Relaxed structures from a DFT study of these cases:
- (cyclopentadienyl)tris(dimethylamido)hafnium adsorbed on a full inhibitor layer of aniline (bound by aniline → C6H6N* + ½ H2; 5.4 per nm²) on bare Cu(111)
- the reaction [C6H6N]* + HfCp(NMe2)3 → NMe2* + [C6H6N]Hf(C5H5)(NMe2)2 (HfCp(NMe2)3 = (cyclopentadienyl)tris(dimethylamido)hafnium) at a full inhibitor layer of aniline (bound by aniline → C6H6N* + ½ H2; 5.4 per nm²) on bare Cu(111)
- the reaction HfCp(NMe2)3 → C11H22HfN3* + H* (by C-H scission; HfCp(NMe2)3 = (cyclopentadienyl)tris(dimethylamido)hafnium) at a full inhibitor layer of aniline (bound by aniline → C6H6N* + ½ H2; 5.4 per nm²) on bare Cu(111)
- (cyclopentadienyl)tris(dimethylamido)hafnium adsorbed on a full inhibitor layer of aniline (bound by aniline → C6H6N* + ½ H2; 5.4 per nm²), less one molecule per cell, on bare Cu(111)
- the reaction HfCp(NMe2)3 → C11H22HfN3* + H* (by C-H scission; HfCp(NMe2)3 = (cyclopentadienyl)tris(dimethylamido)hafnium) at a full inhibitor layer of aniline (bound by aniline → C6H6N* + ½ H2; 5.4 per nm²), less one molecule per cell, on bare Cu(111)
- the reaction [C6H6N]* + HfCp(NMe2)3 → NMe2* + [C6H6N]Hf(C5H5)(NMe2)2 (HfCp(NMe2)3 = (cyclopentadienyl)tris(dimethylamido)hafnium) at a full inhibitor layer of aniline (bound by aniline → C6H6N* + ½ H2; 5.4 per nm²), less one molecule per cell, on bare Cu(111)

They can include metastable forms and reference structures, such as a clean host or a free molecule. Learned potentials proposed many of the starting structures, and made any amorphous part.

A slab (C53Cu108H65HfN10), relaxed in r2SCAN+rVV10 with the first 54 atoms held:
237
Lattice="13.0813 0 0 -6.5407 11.3288 0 0 0 32.5" pbc="T T F"
Cu 2.907 0 6
Cu 7.267 0 6
Cu 11.628 0 6
Cu 0.727 1.259 6
Cu 5.087 1.259 6
Cu 9.448 1.259 6
Cu -1.454 2.518 6
Cu 2.907 2.518 6
Cu 7.267 2.518 6
Cu 0.727 3.776 6
Cu 5.087 3.776 6
Cu 9.448 3.776 6
Cu -1.454 5.035 6
Cu 2.907 5.035 6
Cu 7.267 5.035 6
Cu -3.634 6.294 6
Cu 0.727 6.294 6
Cu 5.087 6.294 6
Cu -1.454 7.553 6
Cu 2.907 7.553 6
Cu 7.267 7.553 6
Cu -3.634 8.811 6
Cu 0.727 8.811 6
Cu 5.087 8.811 6
Cu -5.814 10.07 6
Cu -1.453 10.07 6
Cu 2.907 10.07 6
Cu 1.454 0 8.056
Cu 5.814 0 8.056
Cu 10.174 0 8.056
Cu -0.727 1.259 8.056
Cu 3.634 1.259 8.056
Cu 7.994 1.259 8.056
Cu 1.454 2.518 8.056
Cu 5.814 2.518 8.056
Cu 10.174 2.518 8.056
Cu -0.727 3.776 8.056
Cu 3.634 3.776 8.056
Cu 7.994 3.776 8.056
Cu -2.907 5.035 8.056
Cu 1.454 5.035 8.056
Cu 5.814 5.035 8.056
Cu -0.727 6.294 8.056
Cu 3.634 6.294 8.056
Cu 7.994 6.294 8.056
Cu -2.907 7.553 8.056
Cu 1.454 7.553 8.056
Cu 5.814 7.553 8.056
Cu -5.087 8.811 8.056
Cu -0.727 8.811 8.056
Cu 3.634 8.811 8.056
Cu -2.907 10.07 8.056
Cu 1.454 10.07 8.056
Cu 5.814 10.07 8.056
Cu 13.072 0 10.145
Cu 6.553 1.219 10.09
Cu 10.927 1.211 10.104
Cu 2.154 1.282 10.117
Cu 0.009 2.512 10.139
Cu 4.336 2.504 10.106
Cu 8.72 2.502 10.059
Cu 2.158 3.744 10.101
Cu 6.498 3.745 10.105
Cu 10.9 3.75 10.063
Cu -0.002 5.019 10.094
Cu 4.376 5.003 10.056
Cu 8.718 5.036 10.093
Cu -2.234 6.282 10.107
Cu 2.159 6.316 10.108
Cu 6.561 6.295 10.096
Cu -0.013 7.506 10.082
Cu 4.351 7.542 10.1
Cu -2.194 8.806 10.089
Cu 2.201 8.808 10.091
Cu -4.385 10.039 10.083
Cu -0.022 10.074 10.138
Cu -2.193 11.299 10.072
Cu 2.192 11.314 10.075
Cu 8.715 7.555 10.175
Cu 6.504 8.759 10.189
Cu 4.375 10.061 10.208
Cu 2.859 0.039 12.004
Cu 5.122 1.19 12.035
Cu 9.466 1.312 12.049
Cu 2.963 5.039 11.959
Cu 0.68 8.723 12.024
Cu -1.459 2.547 12.076
Cu 7.283 2.485 12.072
Cu 9.446 3.747 12.082
Cu 7.254 4.949 12.062
Cu -1.522 5.013 12.067
Cu 5.124 6.197 12.056
Cu -1.471 7.498 12.063
Cu 7.266 10.005 12.093
Cu 2.806 10.106 12.103
Cu 7.28 0.019 12.236
Cu 0.709 1.272 12.215
Cu 0.726 3.83 12.206
Cu 0.668 6.291 12.237
Cu 2.906 7.503 12.189
Cu -3.599 8.824 12.178
Cu -1.448 10.041 12.231
Cu 2.964 2.505 12.253
Cu 5.118 3.703 12.287
Cu 9.437 6.252 12.288
Cu 7.286 7.452 12.335
Cu 5.098 8.693 12.271
H 10.625 0.712 13.678
N 0.988 5.085 13.83
N 3.868 8.277 13.807
N -2.677 9.667 13.807
N 1.841 10.596 13.847
N 3.963 3.235 13.903
H 6.185 10.474 13.92
H 7.788 4.182 14
H 1.96 5.302 14.047
N 8.462 6.814 13.966
H 3.293 9.095 14.003
H -3.307 10.44 14.025
H 5.267 0.859 14.065
N 0.727 1.536 14.113
H 3.557 4.114 14.21
H 1.158 9.944 14.232
H -1.653 4.647 14.27
H -4.257 7.703 14.303
H -0.614 7.975 14.309
H 1.119 2.418 14.433
H 5.573 6.269 14.41
C 10.148 0.723 14.668
C 6.603 10.696 14.907
C 2.462 11.272 14.887
C 5.021 1.326 15.022
C 7.94 4.634 14.985
C 3.987 7.598 15.017
C -2.252 9.176 15.045
C 0.632 0.658 15.118
C 4.342 2.548 15.058
C 0.34 4.936 15.058
C 8.288 5.989 15.082
C -1.034 4.699 15.169
C 4.919 6.574 15.227
C -1.145 8.33 15.194
H 11.625 2.032 15.469
C 10.765 1.417 15.693
H 6.096 8.788 15.697
C 6.504 9.77 15.907
H 7.537 2.779 15.973
H 2.421 8.739 15.954
C 7.805 3.823 16.103
C 3.176 7.978 16.104
H -3.757 10.271 16.107
H -0.656 11.049 16.106
C 5.4 0.68 16.184
C 1.083 5.018 16.249
H 2.13 5.289 16.189
C -2.915 9.597 16.208
C 2.002 11.175 16.212
C 4.048 3.07 16.329
C 1.075 0.964 16.431
H 3.513 4.004 16.398
C -1.63 4.53 16.408
C 8.479 6.5 16.381
H 1.147 10.548 16.431
H 10.386 4.35 16.455
C 5.082 6.013 16.485
H 0.162 7.315 16.541
H -4.319 7.54 16.495
C -0.7 7.964 16.456
H 1.531 1.932 16.617
H 5.823 5.24 16.622
C 10.287 1.329 16.999
C 9.156 0.543 17.235
C 6.953 10.071 17.22
C 1.005 0.022 17.438
C 5.139 1.229 17.435
C 8.011 4.345 17.379
C 3.335 7.407 17.355
C 4.452 2.435 17.493
C 0.489 4.829 17.487
C 8.347 5.692 17.501
C -2.467 9.227 17.464
C -0.877 4.579 17.578
C 4.302 6.426 17.563
C -1.349 8.412 17.604
H 10.718 1.954 17.775
H 7.186 9.245 17.885
H 8.708 0.501 18.22
H 2.676 7.716 18.161
H 5.452 0.712 18.335
H 7.907 3.712 18.252
H -2.986 9.609 18.337
H 1.496 0.22 18.382
H 1.1 4.908 18.381
Cu 5.531 10.919 18.39
H 4.224 2.896 18.45
H -1.359 4.453 18.542
H 4.432 5.964 18.537
H 8.519 6.122 18.483
H -0.994 8.113 18.584
H 5.972 7.913 19.343
H 2.736 10.252 19.365
H 1.341 2.079 19.516
H 3.277 0.503 19.555
H -4.538 8.595 19.663
H 9.71 1.225 19.758
H 3.91 9.017 19.797
C 3.519 9.991 20.082
N 4.593 11.003 20.09
H 11.272 1.78 20.343
C 6.453 8.156 20.28
C 10.537 0.98 20.429
C 1.169 1.745 20.549
C 7.81 8.506 20.451
C 2.96 0.174 20.555
N 1.537 0.348 20.749
H -3.292 10.46 20.672
H 0.111 1.912 20.776
H 3.048 9.911 21.072
H 1.744 2.401 21.217
Hf 6.453 10.544 21.174
H 3.529 0.774 21.281
H 10.154 0.974 21.456
C 5.84 8.159 21.558
H 4.804 7.931 21.764
C 8.037 8.725 21.832
H -4.11 9.02 22.286
C 6.82 8.504 22.519
N 12.459 0.122 22.922
H 4.143 10.316 22.99
H 1.084 1.292 23.258
H 6.666 8.6 23.583
C 4.75 10.967 23.627
C 0.195 0.946 23.785
H 10.645 0.465 23.956
H -0.36 1.826 24.142
H 5.021 10.389 24.527
H 0.526 0.392 24.678

A slab (C53Cu108H65HfN10), relaxed in r2SCAN+rVV10 with the first 54 atoms held:
237
Lattice="13.0813 0 0 -6.5407 11.3288 0 0 0 32.5" pbc="T T F"
Cu 2.907 0 6
Cu 7.267 0 6
Cu 11.628 0 6
Cu 0.727 1.259 6
Cu 5.087 1.259 6
Cu 9.448 1.259 6
Cu -1.454 2.518 6
Cu 2.907 2.518 6
Cu 7.267 2.518 6
Cu 0.727 3.776 6
Cu 5.087 3.776 6
Cu 9.448 3.776 6
Cu -1.454 5.035 6
Cu 2.907 5.035 6
Cu 7.267 5.035 6
Cu -3.634 6.294 6
Cu 0.727 6.294 6
Cu 5.087 6.294 6
Cu -1.454 7.553 6
Cu 2.907 7.553 6
Cu 7.267 7.553 6
Cu -3.634 8.811 6
Cu 0.727 8.811 6
Cu 5.087 8.811 6
Cu -5.814 10.07 6
Cu -1.453 10.07 6
Cu 2.907 10.07 6
Cu 1.454 0 8.056
Cu 5.814 0 8.056
Cu 10.174 0 8.056
Cu -0.727 1.259 8.056
Cu 3.634 1.259 8.056
Cu 7.994 1.259 8.056
Cu 1.454 2.518 8.056
Cu 5.814 2.518 8.056
Cu 10.174 2.518 8.056
Cu -0.727 3.776 8.056
Cu 3.634 3.776 8.056
Cu 7.994 3.776 8.056
Cu -2.907 5.035 8.056
Cu 1.454 5.035 8.056
Cu 5.814 5.035 8.056
Cu -0.727 6.294 8.056
Cu 3.634 6.294 8.056
Cu 7.994 6.294 8.056
Cu -2.907 7.553 8.056
Cu 1.454 7.553 8.056
Cu 5.814 7.553 8.056
Cu -5.087 8.811 8.056
Cu -0.727 8.811 8.056
Cu 3.634 8.811 8.056
Cu -2.907 10.07 8.056
Cu 1.454 10.07 8.056
Cu 5.814 10.07 8.056
Cu 8.701 0.017 10.056
Cu 10.887 1.237 10.063
Cu 2.176 1.267 10.122
Cu 6.54 1.261 10.098
Cu 0.001 2.482 10.106
Cu 4.372 2.488 10.093
Cu 8.674 2.522 10.111
Cu 6.514 3.741 10.116
Cu 2.183 3.765 10.095
Cu 10.892 3.752 10.067
Cu 0.001 5.028 10.093
Cu 4.329 5.021 10.106
Cu 8.736 5.011 10.114
Cu -2.215 6.272 10.116
Cu 2.183 6.303 10.117
Cu 6.559 6.279 10.091
Cu 0.006 7.518 10.099
Cu 4.352 7.548 10.089
Cu -2.185 8.801 10.091
Cu 2.177 8.796 10.063
Cu 4.384 10.034 10.102
Cu -4.359 10.057 10.118
Cu -0.051 10.062 10.108
Cu 6.543 11.321 10.111
Cu -4.352 7.559 10.16
Cu 6.521 8.738 10.177
Cu -2.211 11.311 10.17
Cu 7.274 4.954 12.037
Cu 2.87 10.137 12.007
Cu 11.596 0.001 12.115
Cu 5.151 1.179 12.117
Cu 9.422 1.253 12.086
Cu 11.637 2.495 12.089
Cu 2.991 2.57 12.131
Cu 0.711 3.721 12.08
Cu 5.056 3.866 12.14
Cu -1.466 4.973 12.093
Cu 5.112 6.284 12.053
Cu -1.43 7.489 12.068
Cu 2.93 7.604 12.136
Cu 0.735 8.805 12.075
Cu 7.222 10.004 12.079
Cu 0.738 11.274 12.077
Cu 2.812 0.064 12.186
Cu 0.679 1.254 12.249
Cu 9.482 3.7 12.163
Cu 2.819 5.073 12.161
Cu 9.476 6.239 12.241
Cu 0.706 6.322 12.206
Cu -3.545 8.841 12.18
Cu 7.298 7.455 12.293
Cu 5.096 8.783 12.306
Cu -1.412 10.03 12.275
H 6.682 2.306 13.294
N 1.807 0.753 13.847
N 4.207 3.184 13.78
N 1.635 5.633 13.807
N 3.819 8.332 13.808
N 8.493 6.903 13.865
N -2.527 9.609 13.874
Cu 10.348 2.26 14.039
H 7.56 4.339 13.994
H 3.248 9.149 14.019
H 7.55 9.503 14.015
C 6.155 1.772 14.09
H -1.006 5.243 14.089
H -3.115 10.406 14.115
H 2.218 1.62 14.187
H 2.366 6.211 14.218
H -4.16 7.769 14.186
H -0.557 7.784 14.265
H 3.604 3.772 14.351
H 7.843 0.501 14.481
H 5.633 6.436 14.456
H 4.351 10.88 14.538
C 4.931 2.301 14.569
C 6.871 0.828 14.844
C -0.407 4.818 14.897
C 7.903 4.767 14.944
C 0.982 4.99 14.875
C -5.691 10.094 14.922
C 1.228 0.111 14.952
C 8.375 6.083 14.994
C 3.93 7.632 15.016
C -2.054 9.098 15.094
C 4.911 6.66 15.242
C -1.028 8.151 15.18
H 2.874 10.748 15.535
C 3.89 11.19 15.481
N 10.403 1.292 15.595
C 4.501 1.902 15.845
H 2.212 8.612 15.872
H 7.521 2.949 16.004
H -2.144 4.243 15.989
C -1.06 4.298 16.003
C 1.695 4.618 16.025
H 6.643 8.4 15.993
C 6.395 0.397 16.069
C 7.866 3.973 16.082
H 2.766 4.786 16.06
C 3.019 7.908 16.054
C 6.91 9.448 16.052
C 1.053 0.804 16.159
H 1.274 1.864 16.188
C 8.77 6.582 16.245
H 3.59 2.325 16.256
H -3.946 7.598 16.314
C -2.61 9.563 16.3
H -3.408 10.296 16.267
H 4.462 10.736 16.302
H 0.227 6.968 16.445
C -0.571 7.699 16.411
C 5.018 6.04 16.483
C 5.222 0.971 16.571
H 5.805 5.312 16.642
H 0.382 10.969 16.637
C 10.056 1.67 16.934
H 10.095 2.746 17.075
C -0.343 3.948 17.14
C 1.039 4.125 17.145
H 9.038 1.336 17.21
C 0.583 0.159 17.292
C 8.279 4.479 17.309
C 3.128 7.283 17.283
C 6.792 10.135 17.255
C 8.72 5.795 17.381
H 4.855 0.669 17.545
C 4.141 6.357 17.516
C -2.152 9.108 17.526
C -1.123 8.174 17.596
H 10.738 1.191 17.655
H -0.852 3.561 18.014
H 1.617 3.878 18.03
H 2.404 7.51 18.06
H 6.424 9.635 18.141
H 0.459 0.723 18.211
H 6.004 2.952 18.221
H 8.271 3.852 18.192
H 9.048 6.215 18.326
H -2.612 9.487 18.433
H 4.225 5.863 18.476
H -0.762 7.814 18.552
H 2.22 10.296 18.628
H 4.165 8.853 19.037
H 7.622 0.882 19.162
C 5.738 3.185 19.242
H 6.4 5.3 19.447
C 2.906 10.531 19.439
H -2.673 4.692 19.456
C 4.004 9.717 19.672
H 10.296 2.958 19.81
C 5.935 4.429 19.886
N 8.126 1.18 19.99
H 4.851 1.275 19.982
C 9.208 0.34 20.229
C 5.121 2.306 20.167
C 10.252 3.953 20.256
H 8.971 6.269 20.705
C 4.898 10.001 20.699
N 8.984 4.159 20.932
H 5.753 9.36 20.879
H -1.986 4.047 20.957
Hf 7.465 2.822 21.081
C 5.454 4.312 21.211
C 10.122 0.618 21.261
C 4.948 2.999 21.383
C 8.889 5.494 21.483
C 4.672 11.122 21.491
H 9.967 1.491 21.887
H 5.463 5.086 21.965
H 7.936 5.642 21.999
H 9.689 5.683 22.215
H 11.896 0.035 22.298
H 4.519 2.602 22.291
H 6.277 0.642 22.693
N 7.675 2.186 23
C 6.894 1.067 23.49
H 9.143 3.538 23.639
H 7.547 0.263 23.857
C 8.551 2.707 24.026
H 6.227 1.357 24.317
H 9.247 1.933 24.386
H 7.988 3.065 24.901

A slab (C38Cu108H42N7), relaxed in r2SCAN+rVV10 with the first 54 atoms held:
195
Lattice="13.0813 0 0 -6.5407 11.3288 0 0 0 32.5" pbc="T T F"
Cu 2.907 0 6
Cu 7.267 0 6
Cu 11.628 0 6
Cu 0.727 1.259 6
Cu 5.087 1.259 6
Cu 9.448 1.259 6
Cu -1.454 2.518 6
Cu 2.907 2.518 6
Cu 7.267 2.518 6
Cu 0.727 3.776 6
Cu 5.087 3.776 6
Cu 9.448 3.776 6
Cu -1.454 5.035 6
Cu 2.907 5.035 6
Cu 7.267 5.035 6
Cu -3.634 6.294 6
Cu 0.727 6.294 6
Cu 5.087 6.294 6
Cu -1.454 7.553 6
Cu 2.907 7.553 6
Cu 7.267 7.553 6
Cu -3.634 8.811 6
Cu 0.727 8.811 6
Cu 5.087 8.811 6
Cu -5.814 10.07 6
Cu -1.453 10.07 6
Cu 2.907 10.07 6
Cu 1.454 0 8.056
Cu 5.814 0 8.056
Cu 10.174 0 8.056
Cu -0.727 1.259 8.056
Cu 3.634 1.259 8.056
Cu 7.994 1.259 8.056
Cu 1.454 2.518 8.056
Cu 5.814 2.518 8.056
Cu 10.174 2.518 8.056
Cu -0.727 3.776 8.056
Cu 3.634 3.776 8.056
Cu 7.994 3.776 8.056
Cu -2.907 5.035 8.056
Cu 1.454 5.035 8.056
Cu 5.814 5.035 8.056
Cu -0.727 6.294 8.056
Cu 3.634 6.294 8.056
Cu 7.994 6.294 8.056
Cu -2.907 7.553 8.056
Cu 1.454 7.553 8.056
Cu 5.814 7.553 8.056
Cu -5.087 8.811 8.056
Cu -0.727 8.811 8.056
Cu 3.634 8.811 8.056
Cu -2.907 10.07 8.056
Cu 1.454 10.07 8.056
Cu 5.814 10.07 8.056
Cu 8.704 0.019 10.056
Cu 10.888 1.237 10.063
Cu 2.178 1.268 10.122
Cu 6.54 1.26 10.096
Cu 0.003 2.481 10.103
Cu 4.372 2.489 10.093
Cu 8.674 2.522 10.108
Cu 6.515 3.742 10.115
Cu 2.184 3.768 10.096
Cu 10.894 3.753 10.063
Cu 0.003 5.03 10.094
Cu 4.33 5.022 10.104
Cu 8.735 5.014 10.108
Cu -2.215 6.271 10.116
Cu 2.185 6.305 10.12
Cu 6.56 6.28 10.091
Cu 0.008 7.518 10.099
Cu 4.352 7.548 10.088
Cu -2.184 8.801 10.09
Cu 2.179 8.795 10.064
Cu 4.385 10.033 10.098
Cu -4.357 10.057 10.117
Cu -0.05 10.062 10.106
Cu -6.535 11.32 10.11
Cu -4.352 7.559 10.163
Cu 6.522 8.737 10.179
Cu -2.21 11.312 10.168
Cu 7.273 4.957 12.035
Cu 5.117 6.288 12.049
Cu 2.873 10.138 12.006
Cu 5.15 1.177 12.116
Cu 9.425 1.26 12.089
Cu 11.637 2.494 12.084
Cu 2.989 2.573 12.132
Cu 0.71 3.72 12.076
Cu 9.479 3.712 12.141
Cu 5.055 3.867 12.136
Cu -1.465 4.969 12.096
Cu -1.426 7.486 12.067
Cu 2.937 7.612 12.143
Cu 0.738 8.805 12.073
Cu 7.227 9.998 12.079
Cu 0.742 11.274 12.073
Cu 5.061 11.325 12.106
Cu 2.813 0.062 12.185
Cu 0.679 1.252 12.246
Cu 2.82 5.078 12.164
Cu -3.6 6.238 12.241
Cu 0.71 6.317 12.211
Cu -3.542 8.836 12.182
Cu 7.31 7.454 12.307
Cu 5.097 8.785 12.306
Cu -1.412 10.032 12.265
H 6.654 2.298 13.278
N 1.803 0.748 13.846
N 4.189 3.197 13.776
N 1.673 5.674 13.817
N 3.826 8.327 13.823
N 8.525 6.872 13.883
N -2.52 9.605 13.866
Cu 10.327 2.354 14.027
H 7.685 4.279 13.973
H 7.554 9.496 14.038
C 6.126 1.771 14.08
H -0.951 5.211 14.109
H 3.266 9.146 14.054
H -3.118 10.392 14.114
H 2.214 1.616 14.182
H 2.399 6.271 14.208
H -4.134 7.74 14.209
H -0.493 7.84 14.234
H 3.594 3.793 14.346
H 5.55 6.304 14.31
H 4.428 10.985 14.416
H 7.803 0.481 14.462
C 4.915 2.318 14.568
C 6.841 0.827 14.836
C 7.966 4.717 14.939
C -0.341 4.827 14.929
C 1.042 5.038 14.902
C -5.691 10.095 14.939
C 1.224 0.114 14.955
C 8.403 6.046 15.007
C 4.018 7.644 15.031
C -2.026 9.1 15.081
C 4.943 6.603 15.168
C -0.967 8.188 15.154
H 2.928 10.781 15.352
C 3.937 11.242 15.363
N 10.421 1.333 15.547
C 4.498 1.941 15.855
H 7.54 2.904 15.989
H -2.061 4.233 16.038
C -0.979 4.316 16.047
H 6.638 8.411 16.024
C 6.38 0.422 16.073
C 7.877 3.928 16.077
C 1.768 4.713 16.059
H 2.833 4.916 16.091
H 2.504 8.771 16.069
C 6.903 9.461 16.073
C 1.042 0.821 16.154
H 1.261 1.882 16.176
C 3.266 8.005 16.165
H 4.493 10.752 16.173
H 3.595 2.38 16.267
C 8.752 6.544 16.273
C -2.586 9.544 16.293
H -3.404 10.254 16.269
C 5.149 5.993 16.398
H 0.351 7.057 16.404
H -3.971 7.563 16.354
C -0.478 7.753 16.379
H 5.883 5.204 16.478
C 5.224 1.019 16.588
H 0.37 11.003 16.649
C 10.075 1.642 16.905
H 10.083 2.712 17.089
H 9.072 1.264 17.18
C -0.251 4.006 17.189
C 1.125 4.219 17.187
C 0.57 0.186 17.292
C 8.212 4.445 17.325
C 6.778 10.161 17.267
C 8.655 5.76 17.409
C 3.488 7.405 17.393
C 4.442 6.401 17.524
C -2.101 9.1 17.512
H 4.877 0.739 17.575
H 10.79 1.162 17.593
C -1.04 8.203 17.569
H -0.752 3.629 18.073
H 1.711 4.006 18.075
H 0.45 0.761 18.204
H 8.134 3.824 18.21
H 2.899 7.718 18.249
H 6.409 9.662 18.155
H 8.935 6.186 18.366
H -2.563 9.462 18.425
H 4.626 5.931 18.483
H -0.657 7.853 18.52

A molecule (C15H23HfN3), relaxed in r2SCAN+rVV10:
42
C15H23HfN3
N -0.526 -1.404 0.363
C 0.507 -2.289 0.086
C 1.622 -1.904 -0.679
C 2.646 -2.801 -0.944
C 2.601 -4.105 -0.463
C 1.5 -4.5 0.29
C 0.472 -3.612 0.561
H -1.265 -1.899 0.848
H 1.659 -0.897 -1.079
H 3.491 -2.474 -1.54
H 3.404 -4.799 -0.672
H 1.441 -5.512 0.674
H -0.379 -3.934 1.153
Hf -0.818 0.658 0.159
C -2.925 1.589 -0.761
C -3.23 0.261 -0.379
C -3.17 0.188 1.035
C -2.829 1.466 1.525
C -2.669 2.331 0.418
H -2.883 1.966 -1.771
H -3.459 -0.556 -1.046
H -3.35 -0.692 1.634
H -2.685 1.727 2.563
H -2.393 3.375 0.458
C 1.623 1.011 1.637
N 0.316 1.64 1.516
C 0.178 2.733 2.447
H 2.432 1.727 1.436
H 1.781 0.595 2.642
H 1.74 0.183 0.928
H 0.957 3.492 2.284
H -0.789 3.221 2.338
H 0.276 2.394 3.489
C -0.242 0.385 -2.77
N 0.19 1.053 -1.557
C 1.246 2.006 -1.821
H -1.01 -0.363 -2.551
H -0.655 1.093 -3.504
H 0.59 -0.145 -3.254
H 1.546 2.505 -0.899
H 0.93 2.776 -2.54
H 2.131 1.511 -2.249
